Relaxed structures: I-4 ZnAl2Se4(100) on F-43m GaP(100)

1 cell of ZnAl2Se4(100) on 4 of GaP(100), with [010] along [001]; the film is strained by +0.2% and −2.0% in the plane and +1.1% along its normal. The learned potential PET-MAD placed the film on the substrate, for up to three pairs of terminations. DFT then relaxed up to 6 Å on each side of the interface, with the rest of the substrate held and the rest of the film rigid, and the same atoms of each slab alone.

The interface (14 Al, 28 Ga, 28 P, 28 Se and 7 Zn atoms), relaxed in r2SCAN+rVV10:
105
Lattice="3.8427 3.8427 0 -7.6854 7.6854 0 0 0 53.76" pbc="T T F"
P -1.919 3.831 7.184
P -5.761 7.674 7.184
Ga -3.376 3.841 8.877
Ga -0.467 3.842 8.881
Ga -7.219 7.684 8.877
Ga -4.31 7.685 8.881
P 0.002 1.92 10.159
P -3.841 5.763 10.159
P 0 5.765 10.159
P -3.843 9.608 10.159
Ga 1.923 1.947 11.539
Ga 1.922 5.737 11.537
Ga -1.92 5.79 11.539
Ga -1.92 9.58 11.537
P -1.922 3.842 12.881
P 1.921 3.842 12.908
P -5.765 7.684 12.881
P -1.922 7.685 12.908
Ga 0 0 14.248
Ga -3.843 3.843 14.248
Ga 0 3.843 14.248
Ga -3.843 7.685 14.248
P 0 1.921 15.606
P -3.843 5.764 15.606
P 0 5.764 15.606
P -3.843 9.607 15.606
Ga -1.921 1.921 16.965
Ga 1.921 1.921 16.965
Ga -5.764 5.764 16.965
Ga -1.921 5.764 16.965
P -1.921 3.843 18.323
P 1.921 3.843 18.323
P -5.764 7.685 18.323
P -1.921 7.685 18.323
Ga 0 0 19.682
Ga -3.843 3.843 19.682
Ga 0 3.843 19.682
Ga -3.843 7.685 19.682
P 0.088 1.919 21.003
P 0.009 5.769 21.043
P -3.88 9.593 21.003
P -3.925 5.772 21.111
Ga -1.822 1.915 22.302
Ga -1.936 5.724 22.39
Ga -5.709 9.609 22.446
Ga -2.097 9.591 22.466
P -1.757 3.803 23.66
P 2.047 3.899 23.713
P -5.939 7.708 23.837
P -2.171 7.597 23.867
Ga 0.14 4.272 24.981
Ga -4.156 6.851 24.998
Ga -0.085 0.603 25.252
Ga 0.821 6.638 25.414
P -0.858 8.338 25.477
P -0.402 2.609 26.511
Se -4.117 10.407 26.975
Se -3.996 6.856 27.351
Zn -1.973 8.14 27.501
Al 1.329 2.926 28.153
Al -6.119 7.03 28.516
Se 1.434 5.011 29.366
Se -2.25 4.874 29.507
Se -2.28 8.848 29.763
Se -6.066 8.945 29.821
Al -0.416 4.933 30.94
Zn -0.536 1.13 31.007
Al -4.044 4.918 31.008
Se -4.211 6.933 32.319
Se -0.228 6.824 32.412
Se -4.21 10.606 32.35
Se -0.454 3.083 32.475
Al 1.564 3.019 33.779
Al -6.115 6.855 33.773
Zn -2.269 6.851 33.786
Se 1.543 5.009 35.11
Se -2.281 4.819 35.163
Se -6.017 8.781 35.191
Se -2.347 8.816 35.251
Zn -0.347 1.087 36.587
Al -4.2 4.941 36.58
Al -0.351 4.934 36.574
Se -4.221 6.93 37.911
Se -0.253 6.859 37.992
Se -4.202 10.583 37.964
Se -0.426 3.052 38.052
Al 1.564 3.019 39.381
Al -6.115 6.855 39.375
Zn -2.269 6.851 39.388
Se 1.543 5.009 40.712
Se -2.281 4.819 40.764
Se -6.017 8.781 40.793
Se -2.343 8.805 40.846
Zn -0.371 1.082 42.176
Al -4.188 4.944 42.19
Al -0.352 4.948 42.173
Se -4.316 6.914 43.516
Se -0.24 6.854 43.612
Se -4.085 10.609 43.553
Se -0.453 3.06 43.674
Al 1.61 2.445 44.645
Zn -2.335 7.408 44.752
Al -6.086 6.787 45.231
Se -6.211 8.803 46.475
Se -2.15 8.771 46.587

The strained slab of I-4 ZnAl2Se4(100) alone (14 Al, 28 Se and 7 Zn atoms), relaxed in r2SCAN+rVV10:
49
Lattice="3.8427 3.8427 0 -7.6854 7.6854 0 0 0 33.6" pbc="T T F"
Se -4.194 6.724 6.795
Se -4.224 10.783 6.915
Al -6.049 6.827 8.15
Zn -2.829 6.936 8.635
Al 2.13 2.955 8.742
Se 1.51 5.027 9.698
Se -2.282 4.816 9.754
Se -6.05 8.664 9.839
Se -2.34 8.909 9.877
Zn -0.366 1.127 11.226
Al -4.206 4.915 11.192
Al -0.378 4.931 11.196
Se -4.221 6.922 12.523
Se -0.242 6.845 12.619
Se -4.213 10.587 12.568
Se -0.453 3.061 12.686
Al 1.56 3.013 13.989
Al -6.119 6.849 13.983
Zn -2.273 6.845 13.997
Se 1.538 5.003 15.32
Se -2.285 4.813 15.373
Se -6.022 8.774 15.402
Se -2.352 8.81 15.462
Zn -0.352 1.081 16.798
Al -4.205 4.935 16.79
Al -0.355 4.928 16.784
Se -4.226 6.924 18.121
Se -0.258 6.853 18.203
Se -4.207 10.577 18.174
Se -0.431 3.046 18.263
Al 1.56 3.013 19.591
Al -6.119 6.849 19.585
Zn -2.273 6.845 19.599
Se 1.538 5.003 20.922
Se -2.285 4.813 20.975
Se -6.022 8.774 21.004
Se -2.348 8.799 21.057
Zn -0.376 1.076 22.386
Al -4.192 4.938 22.4
Al -0.357 4.942 22.383
Se -4.32 6.907 23.727
Se -0.244 6.848 23.823
Se -4.089 10.602 23.764
Se -0.457 3.054 23.885
Al 1.605 2.439 24.855
Zn -2.34 7.402 24.962
Al -6.091 6.781 25.442
Se -6.216 8.797 26.685
Se -2.155 8.765 26.797
